Relaxed structures from a DFT study of interstitial H at the Ga core of the 30° Shockley partial in GaAs (F-43m)

They can include metastable forms and reference structures, such as a clean host or a free molecule. Learned potentials proposed many of the starting structures, and made any amorphous part.

The defect in the dipole's cell (As288Ga288H, charge +1), relaxed in r2SCAN:
577
Lattice="21.4436 -19.6645 0.9696 20.3312 19.6645 -0.8532 0 0 16.0337" pbc="T T T"
As 12.499 9.403 -0.357
Ga 28.724 10.224 -0.287
As 17.196 6.132 -0.182
As 24.149 6.126 -0.154
Ga 19.516 6.942 -0.15
Ga 26.454 6.94 -0.208
As 19.491 9.394 -0.16
As 26.427 9.39 -0.209
Ga 14.833 10.212 -0.226
Ga 21.807 10.207 -0.156
As 14.861 12.675 -0.196
Ga 17.259 3.681 -0.119
As 21.809 12.661 -0.119
Ga 17.196 13.487 -0.125
Ga 24.118 13.477 -0.148
As 24.141 15.931 -0.073
As 17.261 15.943 -0.039
Ga 19.593 16.78 -0.014
As 12.969 -0.458 0.141
Ga 15.213 0.412 0.052
As 31.664 -3.594 0.337
Ga 12.987 -2.919 0.288
Ga 10.731 -6.306 0.47
Ga 31.604 -6.089 0.502
As 10.759 -3.898 0.477
As 8.394 -7.008 0.597
Ga 6.104 -2.902 0.722
Ga 34.025 -2.779 0.889
As 6.142 -0.428 0.861
Ga 3.905 0.442 0.968
As 41.23 -0.422 1.102
Ga 38.943 0.417 1.162
As 4.222 2.885 1.205
As 34.181 -0.349 1.278
Ga 6.583 3.684 1.269
As 6.637 6.142 1.37
Ga 34.493 3.754 1.502
As 34.528 6.193 1.534
Ga 8.983 6.923 1.559
Ga 11.332 10.239 1.62
As 11.427 2.807 1.683
As 32.191 3.001 1.668
As 13.691 6.128 1.723
Ga 29.909 6.996 1.67
As 29.892 9.435 1.694
Ga 30.036 -2.659 1.807
As 9.584 -0.624 1.765
Ga 13.743 3.671 1.798
Ga 27.669 3.688 1.846
As 27.62 6.14 1.789
Ga 16.018 6.943 1.808
As 16.004 9.4 1.79
As 22.962 9.39 1.844
Ga 18.329 10.212 1.842
Ga 25.271 10.203 1.805
As 25.265 12.653 1.837
As 30.001 -0.279 1.898
As 18.43 2.857 1.909
As 25.375 2.863 1.904
Ga 20.741 3.673 1.917
As 20.679 6.124 1.862
Ga 22.99 6.938 1.852
As 18.345 12.669 1.881
Ga 20.665 13.488 1.897
As 23.207 -0.417 2.04
Ga 25.498 0.415 1.99
As 20.716 15.943 1.981
Ga 23.032 16.775 1.961
As 16.275 -0.416 2.112
Ga 11.766 0.394 2.075
Ga 18.57 0.409 2.067
As 18.733 -16.786 2.208
Ga 21.046 -15.956 2.176
As 21.034 -3.686 2.188
As 27.926 -3.705 2.245
Ga 16.406 -2.869 2.216
Ga 23.34 -2.865 2.188
As 21.107 -13.502 2.252
Ga 16.501 -12.667 2.312
Ga 23.427 -12.687 2.262
As 16.503 -10.219 2.335
As 23.448 -10.23 2.29
Ga 18.811 -9.406 2.291
Ga 25.771 -9.422 2.333
As 18.788 -6.954 2.273
As 25.762 -6.962 2.307
Ga 21.098 -6.139 2.256
As 14.115 -3.705 2.307
Ga 14.156 -6.159 2.352
Ga 28.094 -6.17 2.365
Ga 9.558 -3.012 2.409
Ga 32.195 0.66 2.363
As 30.451 -10.262 2.485
Ga 11.877 -9.441 2.467
As 11.862 -6.999 2.496
As 32.806 -6.941 2.534
Ga 7.236 -6.202 2.616
As 7.253 -3.758 2.671
Ga 7.496 0.412 2.747
Ga 35.151 -6.154 2.77
As 35.208 -3.693 2.864
Ga 37.57 -2.884 2.945
As 2.836 -0.425 2.977
Ga 0.554 0.422 3.038
As 37.802 -0.432 3.151
Ga 35.526 0.38 3.249
As 7.797 2.826 3.261
H 31.414 -3.183 3.387
As 35.621 2.864 3.458
Ga 10.17 3.583 3.61
As 10.165 6.069 3.596
Ga 33.381 6.99 3.56
Ga 31.088 3.849 3.687
As 31.051 6.261 3.678
Ga 12.494 6.924 3.702
As 12.498 9.4 3.656
Ga 28.737 10.223 3.718
As 14.926 2.852 3.845
As 28.84 2.872 3.837
As 17.189 6.125 3.828
Ga 26.462 6.952 3.799
As 19.491 9.394 3.848
As 26.432 9.401 3.798
Ga 14.831 10.213 3.783
As 14.857 12.678 3.816
As 21.912 2.856 3.931
Ga 17.251 3.671 3.894
Ga 24.212 3.676 3.905
As 24.157 6.128 3.853
Ga 19.511 6.939 3.859
Ga 21.809 10.211 3.853
As 21.819 12.667 3.888
Ga 17.191 13.489 3.89
Ga 24.133 13.487 3.859
As 24.185 15.946 3.933
As 26.605 -0.407 4.045
Ga 22.052 0.407 4.038
Ga 28.88 0.398 3.983
As 17.247 15.945 3.986
Ga 19.575 16.776 4
As 19.761 -0.417 4.061
Ga 15.054 0.408 4.086
As 22.186 -16.782 4.174
Ga 17.585 -15.959 4.231
Ga 24.515 -15.954 4.186
As 17.573 -3.691 4.216
As 24.52 -3.693 4.216
Ga 19.871 -2.868 4.183
As 12.731 -0.437 4.198
As 17.642 -13.502 4.299
As 24.584 -13.499 4.27
Ga 19.952 -12.682 4.265
Ga 26.916 -12.691 4.334
As 19.965 -10.226 4.292
Ga 22.281 -9.412 4.29
As 15.327 -6.965 4.341
As 22.264 -6.956 4.27
Ga 17.63 -6.143 4.279
Ga 24.583 -6.148 4.297
Ga 12.939 -2.886 4.3
Ga 26.821 -2.838 4.265
As 13.05 -10.241 4.438
As 26.949 -10.228 4.353
Ga 15.35 -9.412 4.351
As 29.297 -6.942 4.413
Ga 29.283 -9.423 4.462
Ga 31.662 -6.203 4.547
Ga 10.671 -6.143 4.488
As 10.637 -3.664 4.501
As 8.385 -6.994 4.605
Ga 6.172 -2.903 4.723
As 31.881 -3.735 4.75
As 6.418 -0.439 4.818
Ga 32.256 0.639 4.849
Ga 34.214 -2.838 4.945
Ga 4.093 0.416 4.939
As 41.16 -0.424 5.132
Ga 38.877 0.419 5.209
As 4.25 2.872 5.204
As 34.395 -0.414 5.282
Ga 6.598 3.673 5.262
As 6.647 6.135 5.367
Ga 34.514 3.753 5.484
As 34.535 6.192 5.543
As 32.232 2.964 5.631
Ga 8.986 6.921 5.561
As 11.384 2.784 5.715
As 13.678 6.11 5.738
Ga 29.903 7.006 5.708
As 29.89 9.441 5.714
Ga 11.34 10.214 5.651
Ga 13.722 3.647 5.816
Ga 27.664 3.69 5.826
As 27.616 6.142 5.796
Ga 16.009 6.932 5.817
As 16 9.392 5.797
Ga 18.328 10.206 5.849
Ga 25.269 10.199 5.814
As 30.238 -0.351 5.928
As 18.435 2.857 5.915
As 25.37 2.861 5.915
Ga 20.744 3.673 5.925
As 20.68 6.124 5.869
Ga 22.991 6.937 5.857
As 22.96 9.388 5.852
As 25.258 12.647 5.851
As 18.348 12.663 5.887
Ga 20.669 13.487 5.901
Ga 18.588 0.409 6.038
Ga 25.467 0.412 6.047
As 20.724 15.943 5.981
Ga 23.04 16.781 5.954
As 16.299 -0.422 6.059
As 23.183 -0.422 6.07
As 18.72 -16.784 6.222
Ga 21.036 -15.954 6.189
As 21.033 -3.688 6.202
Ga 16.407 -2.874 6.208
Ga 23.339 -2.871 6.202
As 21.103 -13.499 6.262
Ga 16.506 -12.666 6.318
Ga 23.423 -12.678 6.272
As 16.504 -10.218 6.348
As 23.45 -10.221 6.298
Ga 18.812 -9.405 6.302
Ga 25.776 -9.412 6.345
As 18.786 -6.953 6.287
As 25.774 -6.951 6.314
Ga 14.16 -6.163 6.346
Ga 21.096 -6.14 6.269
As 14.117 -3.711 6.284
As 28.068 -3.666 6.278
Ga 11.624 0.382 6.272
Ga 11.877 -9.444 6.441
As 11.865 -7.004 6.437
Ga 28.101 -6.131 6.39
Ga 30.37 -2.759 6.398
As 30.453 -10.266 6.495
As 32.816 -6.982 6.597
Ga 7.229 -6.214 6.635
Ga 9.523 -3.01 6.625
As 7.226 -3.775 6.717
Ga 35.156 -6.169 6.797
As 2.875 -0.417 6.916
Ga 7.351 0.433 6.948
As 35.254 -3.71 6.957
Ga 37.585 -2.876 6.994
Ga 0.588 0.423 6.996
As 37.719 -0.415 7.21
As 9.516 -0.617 7.256
Ga 35.428 0.456 7.344
As 7.758 2.852 7.29
As 35.606 2.909 7.482
Ga 10.147 3.599 7.633
As 10.155 6.078 7.609
Ga 33.373 6.995 7.566
Ga 31.088 3.726 7.668
As 31.071 6.178 7.673
Ga 12.492 6.917 7.719
As 12.505 9.387 7.677
Ga 28.723 10.224 7.729
As 28.814 2.886 7.831
As 17.195 6.132 7.836
Ga 26.454 6.939 7.808
As 26.426 9.389 7.807
Ga 14.838 10.204 7.796
As 14.869 12.664 7.833
Ga 28.99 0.444 7.905
As 14.946 2.851 7.852
As 21.908 2.853 7.941
Ga 17.258 3.682 7.898
Ga 24.211 3.675 7.915
As 24.149 6.125 7.863
Ga 19.515 6.942 7.866
As 19.49 9.395 7.858
Ga 21.806 10.208 7.861
As 21.808 12.662 7.899
Ga 17.201 13.483 7.898
Ga 24.117 13.479 7.869
As 24.14 15.932 7.945
As 26.693 -0.409 8.023
As 17.284 15.938 8.001
Ga 19.607 16.779 8.013
As 19.717 -0.416 8.078
Ga 15.212 0.413 8.068
Ga 22.016 0.402 8.057
As 22.195 -16.782 8.174
Ga 17.586 -15.954 8.249
Ga 24.524 -15.956 8.184
As 17.557 -3.687 8.226
As 24.534 -3.686 8.219
Ga 19.858 -2.866 8.191
Ga 26.849 -2.855 8.246
As 12.968 -0.458 8.158
As 17.641 -13.498 8.311
As 24.588 -13.5 8.269
Ga 19.952 -12.681 8.276
Ga 26.922 -12.699 8.335
As 19.969 -10.225 8.301
Ga 22.284 -9.41 8.3
As 22.27 -6.955 8.278
Ga 17.617 -6.14 8.289
Ga 24.588 -6.141 8.301
Ga 12.985 -2.919 8.303
As 13.029 -10.221 8.446
As 26.951 -10.233 8.359
Ga 15.338 -9.412 8.36
As 15.311 -6.96 8.351
As 29.294 -6.941 8.421
As 31.655 -3.591 8.44
Ga 29.283 -9.419 8.47
Ga 10.73 -6.307 8.487
Ga 31.622 -6.08 8.531
As 10.757 -3.898 8.493
As 8.393 -7.008 8.613
Ga 6.103 -2.902 8.739
Ga 34.018 -2.798 8.907
As 6.142 -0.428 8.878
Ga 3.905 0.443 8.986
As 41.232 -0.422 9.121
Ga 38.945 0.417 9.184
As 4.222 2.885 9.222
As 34.171 -0.358 9.298
Ga 6.582 3.685 9.286
As 6.637 6.143 9.387
Ga 34.492 3.752 9.523
As 34.528 6.192 9.552
Ga 8.982 6.925 9.576
Ga 11.329 10.246 9.643
As 11.427 2.807 9.701
As 32.192 2.998 9.686
As 13.692 6.123 9.747
Ga 29.908 6.996 9.684
As 29.892 9.434 9.709
As 9.583 -0.624 9.781
Ga 13.743 3.668 9.818
As 27.621 6.137 9.801
Ga 16.019 6.941 9.828
As 16.006 9.397 9.813
Ga 25.27 10.205 9.819
As 18.429 2.857 9.925
As 25.378 2.859 9.919
Ga 20.739 3.673 9.933
Ga 27.674 3.683 9.856
As 20.678 6.125 9.878
Ga 22.989 6.939 9.867
As 22.961 9.391 9.86
Ga 18.331 10.21 9.862
As 18.346 12.666 9.904
As 25.264 12.655 9.853
Ga 20.666 13.487 9.917
As 30.045 -0.406 9.957
Ga 25.508 0.408 10.014
As 20.723 15.942 10.008
Ga 23.036 16.775 9.982
As 16.273 -0.417 10.128
As 23.211 -0.418 10.056
Ga 11.766 0.393 10.092
Ga 18.568 0.409 10.082
As 18.735 -16.786 10.228
Ga 21.047 -15.956 10.194
As 21.036 -3.686 10.202
Ga 16.403 -2.869 10.23
Ga 23.344 -2.868 10.199
As 21.108 -13.501 10.269
Ga 16.5 -12.667 10.329
Ga 23.427 -12.685 10.279
As 23.449 -10.228 10.306
Ga 18.811 -9.406 10.307
Ga 25.772 -9.417 10.35
As 18.787 -6.954 10.289
As 25.764 -6.959 10.321
Ga 21.097 -6.138 10.271
As 14.113 -3.706 10.322
As 28.047 -3.679 10.289
Ga 30.364 -2.816 10.345
As 16.502 -10.219 10.351
Ga 14.155 -6.159 10.368
Ga 28.087 -6.136 10.393
Ga 9.558 -3.012 10.425
Ga 32.172 0.659 10.384
As 30.45 -10.261 10.504
Ga 11.877 -9.441 10.482
As 11.862 -6.999 10.512
As 32.798 -6.939 10.566
Ga 7.236 -6.201 10.632
As 7.253 -3.757 10.688
Ga 35.141 -6.152 10.787
Ga 7.496 0.413 10.764
As 35.2 -3.694 10.884
Ga 37.558 -2.886 10.969
As 2.838 -0.424 10.995
Ga 0.555 0.422 11.057
As 37.795 -0.433 11.168
Ga 35.514 0.372 11.264
As 7.797 2.826 11.278
As 35.619 2.86 11.477
Ga 10.17 3.583 11.627
As 10.165 6.069 11.613
Ga 33.38 6.992 11.576
Ga 31.083 3.853 11.699
As 31.051 6.265 11.693
Ga 12.493 6.927 11.721
As 12.496 9.404 11.674
Ga 28.738 10.223 11.734
As 28.838 2.87 11.847
As 17.191 6.124 11.847
Ga 26.46 6.957 11.807
As 26.431 9.404 11.811
Ga 14.829 10.219 11.802
As 14.849 12.683 11.836
As 14.927 2.851 11.864
As 21.911 2.857 11.945
Ga 17.251 3.67 11.912
Ga 24.211 3.677 11.915
As 24.157 6.129 11.867
Ga 19.512 6.938 11.877
As 19.493 9.392 11.866
Ga 21.81 10.21 11.87
As 21.821 12.666 11.907
Ga 17.183 13.489 11.908
Ga 24.135 13.487 11.877
Ga 22.049 0.407 12.048
Ga 28.901 0.393 11.97
As 17.237 15.944 12.006
As 24.189 15.945 11.952
Ga 19.568 16.777 12.021
As 19.759 -0.417 12.075
As 26.619 -0.416 12.059
Ga 15.054 0.407 12.104
As 22.187 -16.781 12.192
Ga 17.582 -15.96 12.249
Ga 24.516 -15.953 12.203
As 17.57 -3.691 12.23
As 24.518 -3.692 12.225
Ga 19.866 -2.868 12.193
Ga 26.829 -2.86 12.245
As 12.731 -0.437 12.215
As 17.641 -13.503 12.316
As 24.585 -13.498 12.287
Ga 19.951 -12.683 12.281
As 19.965 -10.227 12.309
Ga 22.28 -9.413 12.306
As 22.261 -6.958 12.285
Ga 17.629 -6.143 12.295
Ga 24.578 -6.146 12.306
Ga 12.939 -2.886 12.316
Ga 26.916 -12.688 12.35
As 26.95 -10.225 12.368
Ga 15.349 -9.411 12.367
As 15.327 -6.964 12.357
As 29.296 -6.936 12.422
As 31.667 -3.586 12.403
As 13.05 -10.239 12.454
Ga 29.282 -9.412 12.478
Ga 10.672 -6.143 12.504
Ga 31.625 -6.071 12.526
As 10.637 -3.663 12.517
As 8.385 -6.994 12.621
Ga 6.175 -2.903 12.742
As 6.419 -0.439 12.835
Ga 34.047 -2.837 12.888
Ga 32.257 0.659 12.865
Ga 4.094 0.416 12.957
As 41.158 -0.423 13.149
Ga 38.873 0.418 13.222
As 4.251 2.873 13.221
As 34.377 -0.424 13.293
Ga 6.598 3.675 13.279
As 6.648 6.137 13.383
Ga 34.512 3.759 13.498
As 32.228 2.979 13.647
As 34.535 6.197 13.559
Ga 8.987 6.924 13.576
Ga 11.328 10.251 13.649
As 11.385 2.784 13.732
Ga 29.903 7.009 13.723
As 29.89 9.444 13.73
Ga 13.723 3.647 13.833
Ga 27.655 3.708 13.82
As 13.678 6.111 13.754
As 27.612 6.156 13.806
Ga 16.01 6.934 13.834
As 16 9.394 13.814
Ga 25.27 10.198 13.831
As 30.231 -0.335 13.941
As 18.436 2.857 13.932
As 25.366 2.865 13.925
Ga 20.745 3.672 13.94
As 20.681 6.124 13.886
Ga 22.992 6.937 13.872
As 22.962 9.387 13.869
Ga 18.328 10.207 13.867
As 25.26 12.646 13.869
As 18.347 12.663 13.903
Ga 20.668 13.486 13.918
Ga 25.46 0.414 14.039
As 20.723 15.942 13.997
Ga 23.039 16.781 13.971
As 16.3 -0.423 14.076
As 23.177 -0.419 14.08
Ga 18.588 0.408 14.054
As 18.719 -16.785 14.239
Ga 21.036 -15.954 14.206
As 21.02 -3.689 14.213
Ga 16.408 -2.874 14.225
Ga 23.32 -2.868 14.197
As 21.102 -13.499 14.278
Ga 16.506 -12.664 14.334
Ga 23.422 -12.678 14.289
As 23.449 -10.222 14.314
Ga 18.811 -9.405 14.319
As 18.784 -6.954 14.304
As 25.768 -6.951 14.326
Ga 21.094 -6.141 14.283
As 14.117 -3.71 14.301
As 28.053 -3.66 14.283
Ga 30.371 -2.768 14.274
Ga 11.625 0.382 14.289
As 16.503 -10.216 14.364
Ga 25.774 -9.412 14.359
Ga 14.161 -6.162 14.363
Ga 28.091 -6.124 14.387
As 30.452 -10.262 14.506
Ga 11.877 -9.443 14.457
As 11.866 -7.003 14.454
As 32.79 -6.932 14.574
Ga 9.525 -3.01 14.643
Ga 7.23 -6.215 14.651
As 7.229 -3.775 14.735
Ga 35.133 -6.149 14.807
As 35.172 -3.687 14.919
As 2.875 -0.416 14.933
Ga 37.531 -2.874 14.989
Ga 0.587 0.422 15.011
Ga 7.352 0.433 14.965
As 37.712 -0.416 15.222
As 9.517 -0.617 15.273
Ga 35.424 0.456 15.34
As 7.759 2.853 15.306
As 35.603 2.909 15.494
Ga 10.149 3.601 15.649
As 10.156 6.081 15.624
Ga 33.374 6.998 15.582
Ga 31.088 3.736 15.682
As 31.071 6.185 15.691
Ga 12.49 6.928 15.728
As 28.798 2.933 15.833
Ga 28.949 0.507 15.854
As 14.947 2.851 15.869
Ga 24.211 3.676 15.928
As 26.675 -0.395 16.026
As 21.909 2.853 15.958
As 19.717 -0.416 16.095
Ga 22.014 0.403 16.07
As 22.195 -16.783 16.19
Ga 24.524 -15.956 16.2
As 17.557 -3.687 16.244
As 24.49 -3.691 16.221
Ga 19.858 -2.866 16.208
Ga 26.779 -2.846 16.204
Ga 17.584 -15.954 16.263
As 17.64 -13.499 16.327
As 24.588 -13.501 16.286
Ga 19.951 -12.682 16.292
As 19.968 -10.226 16.318
Ga 22.282 -9.412 16.316
As 22.266 -6.957 16.295
Ga 17.617 -6.14 16.306
Ga 24.585 -6.146 16.313
Ga 26.922 -12.7 16.351
As 26.948 -10.234 16.374
Ga 15.338 -9.41 16.377
As 15.312 -6.959 16.369
As 29.285 -6.948 16.42
As 13.029 -10.218 16.463
Ga 29.282 -9.428 16.483
